Relaxed structures from a DFT study of the reaction N (adatom) + Sb (top layer) → N (top layer) + Sb (adatom) (an adatom's exchange into the top layer) on clean GaSb(110)

They can include metastable forms and reference structures, such as a clean host or a free molecule. Learned potentials proposed many of the starting structures, and made any amorphous part.

A slab (Ga30H12NSb30, net moment 1 μB), relaxed in r2SCAN+rVV10 with the first 24 atoms held:
73
Lattice="12.9505 0 0 0 12.2098 0 0 0 22.5" pbc="T T F"
H 2.158 3.586 6
H 6.475 3.586 6
H 10.792 3.586 6
H 2.158 9.691 6
H 6.475 9.691 6
H 10.792 9.691 6
H 0 0.906 6.122
H 4.317 0.906 6.122
H 8.634 0.906 6.122
H 0 7.011 6.122
H 4.317 7.011 6.122
H 8.634 7.011 6.122
Ga 0 0 7.404
Ga 4.317 0 7.404
Ga 8.634 0 7.404
Sb 2.158 4.579 7.404
Sb 6.475 4.579 7.404
Sb 10.792 4.579 7.404
Ga 0 6.105 7.404
Ga 4.317 6.105 7.404
Ga 8.634 6.105 7.404
Sb 2.158 10.684 7.404
Sb 6.475 10.684 7.404
Sb 10.792 10.684 7.404
Ga 6.482 2.988 9.524
Ga 10.785 2.988 9.525
Ga 2.158 9.063 9.501
Ga 6.493 9.062 9.513
Ga 10.774 9.063 9.514
Sb 4.329 1.466 9.556
Sb 8.634 1.452 9.584
Sb 12.938 1.466 9.556
Ga 2.159 2.986 9.553
Sb -0.001 7.547 9.577
Sb 4.317 7.546 9.577
Sb 8.634 7.525 9.582
Sb 2.157 10.646 11.619
Ga 4.372 12.073 11.621
Ga 12.895 12.074 11.622
Sb 6.47 4.486 11.725
Sb 10.798 4.484 11.727
Ga 0.003 6.018 11.717
Ga 4.314 6.017 11.717
Ga 8.635 6.011 11.735
Sb 6.52 10.558 11.706
Sb 10.747 10.558 11.708
Sb 2.158 4.469 11.784
Ga 8.634 12.169 11.754
Sb 4.358 1.369 13.763
Sb 12.905 1.367 13.765
Sb 0.046 7.669 13.785
Sb 4.271 7.676 13.779
Ga 2.155 9.249 13.846
Sb 8.633 1.55 13.917
Ga 2.152 2.803 13.897
Sb 8.633 7.516 13.914
Ga 6.41 3.043 13.971
Ga 10.856 3.043 13.974
Ga 6.504 9.103 13.957
Ga 10.766 9.1 13.959
Ga 4.333 11.656 15.52
Ga 8.635 11.703 15.539
Ga 12.936 11.653 15.522
Ga 0.387 5.851 15.632
Ga 3.936 5.864 15.628
Ga 8.63 5.503 15.652
N 2.162 5.493 16.171
Sb 6.173 4.349 16.292
Sb 11.088 4.35 16.293
Sb 2.16 10.383 16.27
Sb 6.492 10.384 16.302
Sb 10.776 10.383 16.303
Sb 2.197 3.415 16.452

A slab (Ga30H12NSb30, net moment 1 μB), relaxed in r2SCAN+rVV10 with the first 24 atoms held:
73
Lattice="12.9505 0 0 0 12.2098 0 0 0 22.5" pbc="T T F"
H 2.158 3.586 6
H 6.475 3.586 6
H 10.792 3.586 6
H 2.158 9.691 6
H 6.475 9.691 6
H 10.792 9.691 6
H 0 0.906 6.122
H 4.317 0.906 6.122
H 8.634 0.906 6.122
H 0 7.011 6.122
H 4.317 7.011 6.122
H 8.634 7.011 6.122
Ga 0 0 7.404
Ga 4.317 0 7.404
Ga 8.634 0 7.404
Sb 2.158 4.579 7.404
Sb 6.475 4.579 7.404
Sb 10.792 4.579 7.404
Ga 0 6.105 7.404
Ga 4.317 6.105 7.404
Ga 8.634 6.105 7.404
Sb 2.158 10.684 7.404
Sb 6.475 10.684 7.404
Sb 10.792 10.684 7.404
Ga 2.156 2.965 9.516
Ga 6.484 2.973 9.518
Ga 10.792 2.977 9.529
Ga 2.154 9.075 9.512
Ga 6.478 9.078 9.519
Ga 10.786 9.081 9.524
Sb 8.638 1.441 9.582
Sb 12.943 1.442 9.581
Sb 4.325 1.453 9.567
Sb 8.633 7.549 9.581
Sb 4.317 7.557 9.57
Sb 12.945 7.557 9.562
Sb 2.165 4.48 11.697
Sb 6.477 4.476 11.708
Sb 10.798 4.483 11.726
Ga 0.008 6.007 11.671
Ga 4.322 6.012 11.691
Ga 8.637 6.009 11.714
Sb 2.157 10.607 11.679
Sb 6.475 10.577 11.713
Sb 10.783 10.561 11.734
Ga 4.321 12.116 11.684
Ga 8.636 12.113 11.718
Ga 12.931 12.12 11.72
Sb 4.296 1.444 13.834
Sb 0.045 7.595 13.771
Sb 4.311 7.568 13.835
Sb 8.647 1.475 13.856
Sb 12.935 1.484 13.857
Ga 2.155 3.008 13.918
Ga 6.455 2.971 13.911
Sb 8.633 7.543 13.88
Ga 2.18 9.148 13.894
Ga 6.482 9.101 13.942
Ga 10.789 3.062 13.998
Ga 10.81 9.084 13.977
Ga 4.243 5.554 15.488
Ga 4.314 11.661 15.524
Ga 8.635 11.671 15.521
Ga 12.948 11.679 15.522
Ga 8.38 5.56 15.563
Ga 0.255 5.862 15.696
Sb 2.165 4.224 16.3
Sb 6.309 4.202 16.286
Sb 2.152 10.37 16.268
Sb 6.476 10.381 16.286
Sb 10.795 10.387 16.302
Sb 10.485 4.229 16.418
N 11.668 5.824 16.684

A slab (Ga30H12NSb30, net moment 1 μB), relaxed in r2SCAN+rVV10 with the first 24 atoms held:
73
Lattice="12.9505 0 0 0 12.2098 0 0 0 22.5" pbc="T T F"
H 2.158 3.586 6
H 6.475 3.586 6
H 10.792 3.586 6
H 2.158 9.691 6
H 6.475 9.691 6
H 10.792 9.691 6
H 0 0.906 6.122
H 4.317 0.906 6.122
H 8.634 0.906 6.122
H 0 7.011 6.122
H 4.317 7.011 6.122
H 8.634 7.011 6.122
Ga 0 0 7.404
Ga 4.317 0 7.404
Ga 8.634 0 7.404
Sb 2.158 4.579 7.404
Sb 6.475 4.579 7.404
Sb 10.792 4.579 7.404
Ga 0 6.105 7.404
Ga 4.317 6.105 7.404
Ga 8.634 6.105 7.404
Sb 2.158 10.684 7.404
Sb 6.475 10.684 7.404
Sb 10.792 10.684 7.404
Ga 2.159 2.978 9.529
Ga 6.466 2.973 9.518
Ga 10.794 2.964 9.516
Ga 2.164 9.081 9.525
Ga 6.472 9.078 9.519
Ga 10.796 9.075 9.512
Sb 0.007 1.442 9.58
Sb 4.312 1.441 9.582
Sb 8.626 1.453 9.567
Sb 4.318 7.548 9.581
Sb 0.005 7.557 9.563
Sb 8.633 7.557 9.57
Sb 2.152 4.482 11.725
Sb 6.474 4.476 11.708
Sb 10.786 4.48 11.696
Ga 4.313 6.008 11.714
Ga 8.629 6.012 11.692
Ga 12.942 6.007 11.672
Sb 2.168 10.561 11.735
Sb 6.475 10.577 11.713
Sb 10.794 10.608 11.679
Ga 0.02 12.12 11.72
Ga 4.315 12.114 11.719
Ga 8.629 12.116 11.684
Sb 8.655 1.445 13.833
Sb 8.64 7.568 13.835
Sb 12.905 7.595 13.772
Sb 0.016 1.484 13.856
Sb 4.303 1.476 13.856
Ga 6.495 2.971 13.911
Ga 10.796 3.009 13.918
Sb 4.318 7.541 13.881
Ga 6.468 9.1 13.941
Ga 10.77 9.148 13.894
Ga 2.16 3.064 13.998
Ga 2.141 9.082 13.977
Ga 8.71 5.554 15.488
Ga 0.003 11.679 15.522
Ga 4.314 11.671 15.52
Ga 8.636 11.662 15.524
Ga 4.568 5.553 15.56
Ga 12.7 5.861 15.699
Sb 6.643 4.203 16.286
Sb 10.789 4.224 16.3
Sb 2.155 10.385 16.302
Sb 6.474 10.382 16.285
Sb 10.799 10.371 16.267
Sb 2.466 4.222 16.423
N 1.291 5.827 16.678

A slab (Ga30H12NSb30, net moment 1 μB), relaxed in r2SCAN+rVV10 with the first 24 atoms held:
73
Lattice="12.9505 0 0 0 12.2098 0 0 0 25" pbc="T T F"
H 2.158 3.586 6
H 6.475 3.586 6
H 10.792 3.586 6
H 2.158 9.691 6
H 6.475 9.691 6
H 10.792 9.691 6
H 0 0.906 6.123
H 4.317 0.906 6.123
H 8.634 0.906 6.123
H 0 7.011 6.123
H 4.317 7.011 6.123
H 8.634 7.011 6.123
Ga 0 0 7.404
Ga 4.317 0 7.404
Ga 8.634 0 7.404
Sb 2.158 4.579 7.404
Sb 6.475 4.579 7.404
Sb 10.792 4.579 7.404
Ga 0 6.105 7.404
Ga 4.317 6.105 7.404
Ga 8.634 6.105 7.404
Sb 2.158 10.684 7.404
Sb 6.475 10.684 7.404
Sb 10.792 10.684 7.404
Ga 6.482 2.987 9.524
Ga 10.785 2.988 9.524
Ga 2.158 9.064 9.501
Ga 6.492 9.062 9.513
Ga 10.774 9.063 9.513
Sb 4.329 1.466 9.556
Sb 8.634 1.453 9.584
Sb 12.938 1.466 9.556
Ga 2.159 2.986 9.553
Sb 0 7.546 9.577
Sb 4.317 7.546 9.578
Sb 8.633 7.526 9.581
Sb 2.158 10.648 11.619
Ga 4.372 12.075 11.623
Ga 12.895 12.076 11.623
Sb 6.471 4.485 11.724
Sb 10.798 4.485 11.724
Ga 0.004 6.016 11.717
Ga 4.313 6.015 11.717
Ga 8.634 6.011 11.732
Sb 6.52 10.559 11.706
Sb 10.748 10.558 11.707
Sb 2.158 4.466 11.787
Ga 8.634 12.168 11.752
Sb 4.359 1.373 13.764
Sb 12.905 1.371 13.765
Sb 0.047 7.671 13.783
Sb 4.271 7.673 13.781
Ga 2.158 9.25 13.845
Sb 8.633 1.548 13.916
Ga 2.155 2.806 13.907
Sb 8.634 7.517 13.91
Ga 6.413 3.044 13.971
Ga 10.852 3.043 13.971
Ga 6.503 9.103 13.956
Ga 10.766 9.101 13.957
Ga 4.333 11.657 15.518
Ga 8.634 11.701 15.539
Ga 12.935 11.656 15.519
Ga 0.39 5.857 15.629
Ga 3.935 5.863 15.63
Ga 8.636 5.506 15.652
N 2.163 5.496 16.176
Sb 6.177 4.352 16.291
Sb 11.092 4.352 16.29
Sb 2.159 10.385 16.267
Sb 6.491 10.384 16.3
Sb 10.777 10.383 16.301
Sb 2.182 3.417 16.462

A slab (Ga30H12NSb30, net moment 1 μB), relaxed in r2SCAN+rVV10 with the first 24 atoms held:
73
Lattice="12.9505 0 0 0 12.2098 0 0 0 25" pbc="T T F"
H 2.158 3.586 6
H 6.475 3.586 6
H 10.792 3.586 6
H 2.158 9.691 6
H 6.475 9.691 6
H 10.792 9.691 6
H 0 0.906 6.123
H 4.317 0.906 6.123
H 8.634 0.906 6.123
H 0 7.011 6.123
H 4.317 7.011 6.123
H 8.634 7.011 6.123
Ga 0 0 7.404
Ga 4.317 0 7.404
Ga 8.634 0 7.404
Sb 2.158 4.579 7.404
Sb 6.475 4.579 7.404
Sb 10.792 4.579 7.404
Ga 0 6.105 7.404
Ga 4.317 6.105 7.404
Ga 8.634 6.105 7.404
Sb 2.158 10.684 7.404
Sb 6.475 10.684 7.404
Sb 10.792 10.684 7.404
Sb 4.316 1.457 9.54
Ga 6.472 2.972 9.478
Ga 10.773 2.982 9.537
Ga 6.502 9.045 9.51
Ga 2.161 9.064 9.501
Ga 10.81 9.095 9.529
Sb 8.609 1.435 9.593
Sb 12.93 1.452 9.581
Ga 2.137 2.983 9.558
Sb 0.007 7.548 9.574
Sb 4.32 7.547 9.595
Sb 8.67 7.553 9.573
Ga 4.393 11.946 11.505
Sb 6.471 4.544 11.594
Sb 10.792 4.519 11.72
Ga 0.005 6.053 11.739
Ga 8.623 6.053 11.727
Sb 2.156 10.591 11.661
Sb 10.774 10.62 11.71
Ga 0.018 12.144 11.727
Ga 8.597 12.108 11.741
Sb 2.158 4.484 11.787
Ga 4.29 6.058 11.773
Sb 6.507 10.419 11.78
Sb 4.538 1.325 13.545
Ga 6.549 3.049 13.748
Sb 12.867 7.781 13.776
Sb 0.111 1.483 13.885
Sb 8.699 1.504 13.872
Ga 2.438 2.809 13.919
Ga 10.899 3.009 13.908
Ga 10.622 9.143 13.922
Ga 2.182 9.228 13.929
Sb 8.549 7.456 13.985
Sb 4.107 7.402 14.062
Ga 6.338 9.006 14.157
Ga 2.622 5.436 15.375
Ga 0.109 5.792 15.399
N 3.088 3.64 15.549
Ga 0.004 11.675 15.539
Ga 8.623 11.7 15.552
Ga 8.852 5.363 15.655
Ga 4.361 12.103 15.716
Sb 6.267 4.738 15.779
Sb 11.134 4.235 16.303
Sb 10.777 10.397 16.275
Sb 2.247 10.56 16.27
Sb 6.418 10.534 16.361
Sb 4.407 2.708 16.781
